Relaxed structures: Ia-3 La2O3(110) on Cmc21 ZrGeTe4(010)

2 cells of La2O3(110) on 4 of ZrGeTe4(010), with [001] along [001]; the film is strained by −0.3% and −2.1% in the plane and +1.5% along its normal. The learned potential PET-MAD placed the film on the substrate, for up to three pairs of terminations. DFT then relaxed up to 6 Å on each side of the interface, with the rest of the substrate held and the rest of the film rigid, and the same atoms of each slab alone.

The strained slab of Ia-3 La2O3(110) alone (80 La and 120 O atoms), relaxed in r2SCAN+rVV10:
200
Lattice="0 11.0912 0 -15.9805 0 0 0 0 32" pbc="T T F"
La -3.789 2.16 6.734
La -11.779 7.705 6.734
O -14.047 3.81 6.78
O -6.057 9.355 6.78
O -1.845 0.89 6.901
La -0.091 2.491 6.927
O -10.229 3.066 6.854
O -9.835 6.436 6.9
La -8.081 8.037 6.927
O -2.239 8.611 6.854
La -8.081 2.433 6.973
La -0.09 7.978 6.973
La -12.389 2.19 7.146
O -5.887 3.142 7.058
O -2.285 3.728 7.098
La -4.399 7.736 7.146
O -13.878 8.688 7.058
O -10.276 9.273 7.098
O -14.437 0.96 7.234
O -6.447 6.505 7.234
O -8.048 0.79 8.529
O -0.058 6.336 8.529
O -4.206 0.96 8.644
La -10.275 4.89 8.554
O -12.197 6.505 8.644
La -2.285 10.435 8.554
O -11.945 0.511 8.811
La -14.085 4.925 8.838
La -6.034 4.88 8.808
O -3.955 6.056 8.811
La -14.024 10.426 8.808
La -6.095 10.47 8.838
O -8.185 3.721 8.883
O -0.195 9.267 8.883
O -15.947 3.345 9.094
O -12.195 3.471 9.123
La -1.91 4.909 9.119
O -7.956 8.89 9.094
O -4.205 9.016 9.123
La -9.9 10.455 9.119
O -1.985 0.408 10.744
La -7.852 2.133 10.697
O -9.975 5.954 10.744
La -15.843 7.678 10.697
O -14.273 0.89 10.77
O -5.79 3.451 10.847
O -6.283 6.436 10.77
O -13.78 8.996 10.847
La -12.097 1.825 10.909
La -4.078 1.79 10.912
La -12.068 7.335 10.912
La -4.107 7.371 10.909
O -6.196 0.46 11.043
O -2.394 3.468 10.99
O -14.186 6.006 11.043
O -10.385 9.014 10.99
O -9.88 0.923 11.066
La -0.31 2.105 11.132
O -1.89 6.469 11.066
La -8.3 7.651 11.132
O -12.024 3.477 12.639
O -4.033 9.023 12.639
O -8.231 3.315 12.723
La -6.289 4.882 12.701
O -0.241 8.861 12.723
La -14.279 10.428 12.701
O -15.942 3.77 12.859
La -10.08 4.896 12.935
La -2.09 4.898 12.937
O -7.952 9.315 12.859
La -10.08 10.444 12.937
La -2.09 10.442 12.935
O -12.214 0.474 13.017
O -4.223 6.02 13.017
O -3.937 0.931 13.145
O -11.928 6.477 13.145
O -0.151 0.767 13.23
La -13.869 4.907 13.174
O -8.141 6.313 13.23
La -5.879 10.452 13.174
La -11.87 2.12 14.731
La -3.88 7.666 14.731
O -2.291 3.347 14.82
O -5.989 3.79 14.835
O -10.281 8.893 14.82
O -13.98 9.336 14.835
O -9.787 0.779 14.888
O -1.797 6.324 14.888
La -8.085 2.448 14.967
La -0.101 2.418 14.969
La -8.091 7.964 14.969
La -0.095 7.993 14.967
O -6.381 0.773 15.051
O -13.878 3.34 15.114
O -10.174 3.796 15.104
O -14.372 6.319 15.051
O -5.888 8.886 15.114
O -2.183 9.341 15.104
La -4.297 2.122 15.208
La -12.287 7.667 15.208
O -0.036 0.767 16.705
O -8.026 6.313 16.705
O -12.226 0.933 16.792
La -2.292 4.919 16.767
O -4.236 6.479 16.792
La -10.283 10.465 16.767
O -3.955 0.471 16.924
O -11.945 6.017 16.924
La -14.074 4.887 17.002
La -6.084 4.895 17.001
La -14.074 10.44 17.001
La -6.083 10.433 17.002
O -0.229 3.77 17.082
O -8.219 9.316 17.082
O -7.931 3.316 17.21
La -9.875 4.875 17.238
O -15.921 8.861 17.21
La -1.884 10.421 17.238
O -4.142 3.478 17.294
O -12.132 9.024 17.294
La -15.862 2.119 18.796
La -7.872 7.664 18.796
O -9.987 0.457 18.9
O -6.285 0.897 18.884
O -1.996 6.002 18.9
O -14.275 6.443 18.884
La -12.077 1.8 19.037
La -4.084 1.824 19.032
O -13.781 3.469 18.955
La -4.086 7.345 19.037
La -12.074 7.369 19.032
O -5.791 9.014 18.955
O -10.371 3.472 19.116
O -2.381 9.018 19.116
O -14.173 0.448 19.171
O -1.889 0.901 19.181
O -6.183 5.994 19.171
O -9.88 6.447 19.181
La -8.29 2.127 19.271
La -0.299 7.672 19.271
O -0.237 3.312 20.836
O -4.049 3.488 20.75
La -14.288 4.874 20.829
O -8.227 8.857 20.836
O -12.039 9.034 20.75
La -6.298 10.42 20.829
O -7.946 3.778 20.994
La -10.092 4.88 21.043
La -2.077 4.897 21.044
O -15.937 9.324 20.994
La -10.068 10.442 21.044
La -2.101 10.425 21.043
O -4.227 0.459 21.113
O -12.217 6.005 21.113
O -8.143 0.783 21.34
O -11.925 0.929 21.279
La -5.87 4.906 21.258
O -0.153 6.329 21.34
O -3.935 6.475 21.279
La -13.86 10.451 21.258
La -3.878 2.084 22.837
La -11.868 7.629 22.837
O -1.829 0.762 22.965
O -10.297 3.37 22.976
O -13.973 3.751 22.954
O -9.82 6.308 22.965
O -2.307 8.916 22.976
O -5.983 9.296 22.954
La -8.119 2.414 23.143
La -0.072 2.368 23.072
La -8.063 7.913 23.072
La -0.128 7.96 23.143
O -2.125 3.775 23.2
O -10.115 9.32 23.2
O -14.323 0.698 23.26
O -5.891 3.355 23.254
O -6.333 6.243 23.26
O -13.881 8.9 23.254
La -12.228 2.036 23.456
La -4.238 7.581 23.456
O -8.142 0.649 24.664
O -4.315 0.871 24.745
O -0.152 6.194 24.664
O -12.306 6.416 24.745
La -10.37 4.896 24.809
La -2.379 10.441 24.809
O -11.912 0.163 24.98
O -8.184 4.084 25.048
La -14.046 4.835 25.004
La -6.071 4.79 24.991
O -3.921 5.709 24.98
O -0.194 9.629 25.048
La -14.061 10.335 24.991
La -6.056 10.38 25.004
O -15.964 3.307 25.201
La -1.777 4.774 25.215
O -7.974 8.852 25.201
La -9.767 10.32 25.215
O -12.158 3.531 25.254
O -4.168 9.077 25.254
